Relaxed structures: amorphous SiO2/HfO2 with an oxide layer of 75% Th and 25% Zr

Each slab has the added oxide between SiO2 below and HfO2 above. Learned potentials melted, quenched and relaxed it. DFT then relaxed only its middle, for up to 12 steps.

A slab (Hf24O112Si24Th6Zr2), relaxed in r2SCAN:
168
Lattice="10.5 0 0 0 10.5 0 0 0 29" pbc="T T F"
O 7.371 4.934 5.029
O 4.651 5.591 5.001
O 2.756 3.813 5.237
O 6.246 7.569 5.216
O 1.428 1.684 5.276
O 9.384 2.866 5.271
O 9.777 0.232 5.54
Si 6.162 5.963 5.518
O 4.251 1.66 5.703
Si 10.389 1.69 5.845
Si 3.29 5.213 5.82
O 2.093 6.323 5.832
O 6.211 10.37 5.842
Si 2.782 2.344 5.925
O 6.855 2.518 5.881
Si 8.045 3.649 5.857
O 8.3 8.687 5.989
O 0.492 8.458 6.179
Si 6.706 8.83 6.162
Si 5.757 1.38 6.316
Si 9.676 9.382 6.424
Si 1.117 7.121 6.87
O 6.214 5.723 7.123
O 8.59 4.231 7.297
O 3.717 4.89 7.35
O 10.267 6.33 7.356
O 10.495 1.789 7.476
O 2.528 2.356 7.544
O 6.161 8.542 7.659
O 5.701 1.542 7.929
O 9.468 9.701 7.995
Si 9.78 4.975 8.123
O 2.06 7.514 8.142
O 0.676 4.146 8.161
Si 5.046 5.304 8.155
Si 1.121 2.605 8.318
O 5.611 4.065 8.956
O 4.259 6.375 9.214
Si 5.735 2.467 9.319
Si 6.388 8.788 9.297
Si 2.768 7.022 9.468
Si 9.324 9.392 9.548
O 9.44 5.396 9.661
O 7.731 9.569 9.697
O 1.237 1.919 9.769
O 5.133 9.702 9.78
O 9.912 7.926 9.963
O 4.363 2.034 10.066
O 1.556 6.171 10.182
O 2.844 8.45 10.213
O 6.978 2.509 10.33
Si 10.466 6.479 10.42
O 6.475 7.544 10.395
O 10.071 10.484 10.426
Si 0.131 1.431 10.869
Si 4.019 9.301 10.864
O 9.607 2.638 10.953
O 3.3 0.131 11.539
Si 3.852 1.829 11.571
Th 8.074 3.873 11.832
O 2.653 2.818 11.956
O 10.208 6.07 11.971
Si 6.074 7.637 12.015
O 4.568 8.306 12.01
O 0.676 1.077 12.388
O 1.057 8.299 12.391
O 4.987 1.792 12.669
O 6.167 6.21 12.719
O 6.883 8.818 12.846
Zr 1.788 10.038 13.04
Si 0.37 7.039 13.172
O 9.608 3.328 13.603
O 6.987 3.723 13.653
Th 1.494 3.162 13.829
O 9.581 7.507 13.99
O 1.463 6.265 14.092
O 6.9 0.712 14.233
O 2.711 1.063 14.186
Si 6.393 9.675 14.154
O 4.79 9.867 14.451
Hf 4.906 1.617 14.694
O 3.78 3.505 14.684
Th 5.437 5.05 14.79
O 1.525 9.287 14.863
Th 8.402 2.312 15.311
O 0.727 2.045 15.534
O 3.923 7.16 15.464
O 6.705 8.778 15.502
O 9.082 10.386 15.548
O 6.244 2.686 15.841
Hf 2.001 7.444 15.842
Th 8.616 7.551 15.925
O 7.138 5.831 15.958
Hf 2.066 0.543 16.114
O 4.144 0.869 16.48
O 0.182 6.528 16.517
Zr 4.791 8.903 16.56
O 2.766 9.144 17.039
O 8.82 4.037 17.082
Si 9.442 10.363 17.104
O 5.115 4.644 17.224
O 0.525 10.157 17.307
O 8.842 1.264 17.673
O 2.398 6.561 17.685
O 5.448 7.316 17.752
O 8.787 9.039 17.796
O 1.64 4.112 17.944
O 2.079 1.405 17.977
Hf 10.293 5.02 17.962
Hf 6.958 5.135 18.025
O 8.622 6.445 18.111
Hf 3.49 4.912 18.256
O 5.271 9.797 18.362
Th 5.149 1.542 18.873
O 7.025 3.309 18.93
Hf 1.784 10.107 19.071
Hf 8.589 2.187 19.445
O 3.608 3.27 19.385
O 10.22 3.441 19.442
Hf 1.614 2.583 19.489
Hf 1.856 7.18 19.537
Hf 8.927 7.856 19.531
O 0.397 8.636 19.516
Hf 5.424 8.049 19.585
O 3.178 8.642 19.655
O 6.705 6.024 19.815
O 0.05 6.093 19.806
O 0.296 0.871 19.912
O 7.069 0.917 19.946
O 3.3 0.738 19.988
O 3.499 5.966 19.951
O 7.215 8.666 19.961
O 1.768 1.995 21.579
O 5.262 1.993 21.573
O 8.771 1.996 21.571
O 1.768 7.243 21.575
O 5.265 7.244 21.575
O 8.769 7.247 21.573
O 1.766 4.721 21.769
O 5.263 4.722 21.764
O 8.765 4.724 21.765
O 1.768 9.97 21.767
O 5.264 9.972 21.771
O 8.768 9.976 21.767
Hf 0.019 0.592 22.06
Hf 3.516 0.591 22.064
Hf 7.016 0.59 22.058
Hf 0.015 5.841 22.058
Hf 3.514 5.842 22.06
Hf 7.015 5.841 22.058
Hf 1.765 3.257 23.16
Hf 5.264 3.256 23.154
Hf 8.765 3.255 23.153
Hf 1.766 8.506 23.158
Hf 5.266 8.505 23.159
Hf 8.767 8.508 23.155
O 0.016 1.966 23.53
O 3.517 1.967 23.533
O 7.017 1.966 23.524
O 0.016 7.218 23.527
O 3.515 7.216 23.53
O 7.017 7.217 23.527
O 0.013 4.407 23.584
O 3.516 4.408 23.586
O 7.013 4.406 23.58
O 0.016 9.659 23.584
O 3.514 9.658 23.591
O 7.016 9.657 23.584

A slab (Hf24O112Si24Th6Zr2), relaxed in r2SCAN:
168
Lattice="10.5 0 0 0 10.5 0 0 0 30" pbc="T T F"
O 0.847 8.879 5.413
O 0.932 1.259 5.628
O 0.265 6.257 5.74
O 2.784 7.264 5.755
Si 1.23 7.497 6.183
O 1.045 3.868 6.333
Si 0.783 10.255 6.264
O 8.918 4.305 6.402
O 5.348 8.243 6.365
O 4.71 5.647 6.493
Si 10.377 4.962 6.647
Si 4.135 7.156 6.612
Si 1.398 2.364 6.758
O 9.794 10.191 6.86
O 8.168 1.87 6.984
O 4.761 0.127 7.149
O 2.973 2.084 7.059
O 6.418 3.913 7.18
O 2.071 10.156 7.282
Si 7.937 3.423 7.357
Si 5.804 9.42 7.433
O 7.31 9.97 7.365
Si 8.584 0.428 7.607
Si 3.33 0.616 7.689
Si 5.347 4.935 7.809
O 1.03 7.616 7.813
O 0.608 2.029 8.139
O 10.328 5.417 8.209
O 3.703 7.353 8.171
O 4.253 4.157 8.718
O 5.888 6.121 8.831
O 8.192 3.64 8.93
O 5.713 8.797 8.937
Si 0.256 6.779 8.977
O 9.165 0.664 9.129
Si 4.938 7.411 9.227
O 3.46 0.611 9.296
Si 10.445 1.588 9.544
O 9.444 7.497 9.619
O 1.133 6.356 10.247
Si 3.878 3.87 10.274
O 1.023 0.742 10.384
O 2.737 2.744 10.432
O 10.093 2.909 10.44
Si 8.715 3.763 10.438
Si 2.6 1.125 10.559
O 4.716 7.31 10.791
O 5.235 3.442 11.027
O 3.296 5.207 10.952
O 8.822 5.307 11.021
Si 8.902 7.015 11.079
O 7.437 7.639 11.43
O 7.757 2.95 11.479
Si 2.071 6.085 11.505
O 3.122 0.451 11.903
O 2.591 7.573 12.038
Si 6.314 3.346 12.211
O 9.845 7.322 12.345
Si 4.24 7.559 12.297
O 1.456 5.215 12.746
Si 6.964 8.377 12.85
O 5.3 8.713 12.802
O 7.646 9.832 12.979
O 6.043 2.007 13.132
O 6.613 4.648 13.066
O 3.131 3.062 13.267
O 4.315 6.471 13.503
O 9.941 0.933 13.748
Zr 7.832 1.131 13.794
Si 2.096 4.13 13.815
Th 3.797 0.998 13.926
Th 8.575 5.421 13.864
O 7.379 7.386 14.039
Th 0.444 8.696 14.181
O 8.798 3.036 14.413
O 0.844 3.349 14.479
Si 10.204 2.218 14.753
O 2.312 7.676 14.798
Si 3.481 6.6 14.913
O 2.084 10.458 14.923
O 2.789 5.052 15.046
O 10.032 6.782 14.992
O 7.224 0.927 15.615
O 9.617 9.158 15.839
O 3.848 2.08 15.863
O 7.984 5.46 16.014
O 10.283 1.637 16.24
O 4.41 6.813 16.209
O 4.856 10.253 16.453
Hf 8.72 7.356 16.556
O 5.685 3.66 16.688
Hf 5.683 1.646 16.941
O 7.198 8.616 16.906
Th 2.413 0.357 17.307
Th 3.455 4.141 17.27
Hf 5.253 8.445 17.281
Th 8.96 0.244 17.472
Hf 7.456 4.287 17.596
O 1.856 2.635 17.707
O 0.548 9.838 18.034
O 7.334 2.12 18.077
O 3.43 8.894 18.13
O 9.355 4.377 18.279
O 6.576 5.87 18.312
O 9.408 6.907 18.268
O 4.352 1.989 18.44
O 1.548 5.26 18.655
O 9.771 1.812 19.038
Hf 0.532 3.466 19.027
O 4.09 5.446 18.991
O 5.735 8.904 19.248
O 8.797 9.207 19.222
O 2.47 0.286 19.718
Zr 0.342 9.058 19.932
O 7.394 4.143 19.982
Hf 8.968 5.835 19.964
Hf 3.779 9.09 20.142
Hf 5.822 5.527 20.171
O 2.103 7.786 20.218
Hf 3.578 2.005 20.347
Hf 8.306 2.286 20.298
O 2.18 3.511 20.345
Hf 2.617 5.801 20.291
O 7.373 0.582 20.466
Hf 7.367 9.096 20.52
O 7.342 6.945 20.569
O 4.844 3.737 20.816
O 9.909 3.917 20.756
O 4.557 7.117 20.818
O 10.115 7.234 20.812
O 10.28 0.101 20.897
O 4.69 0.296 20.869
O 3.445 2.026 22.418
O 8.692 2.025 22.414
O 3.44 5.518 22.42
O 8.69 5.518 22.422
O 3.444 9.017 22.421
O 8.692 9.015 22.42
O 0.718 2.021 22.615
O 5.969 2.019 22.61
O 0.716 5.52 22.623
O 5.967 5.519 22.617
O 0.718 9.017 22.618
O 5.968 9.018 22.615
Hf 4.856 0.27 22.904
Hf 10.106 0.269 22.901
Hf 4.852 3.769 22.903
Hf 10.103 3.769 22.907
Hf 4.853 7.267 22.904
Hf 10.103 7.269 22.91
Hf 2.19 2.02 24.002
Hf 7.44 2.02 23.998
Hf 2.189 5.518 24.007
Hf 7.438 5.518 24.005
Hf 2.189 9.018 24.005
Hf 7.438 9.017 24.003
O 1.043 0.27 24.428
O 3.483 0.271 24.373
O 6.293 0.271 24.428
O 8.732 0.272 24.369
O 1.04 3.767 24.434
O 3.481 3.769 24.376
O 6.29 3.768 24.428
O 8.732 3.768 24.378
O 1.04 7.271 24.438
O 3.48 7.268 24.375
O 6.29 7.269 24.43
O 8.73 7.269 24.38
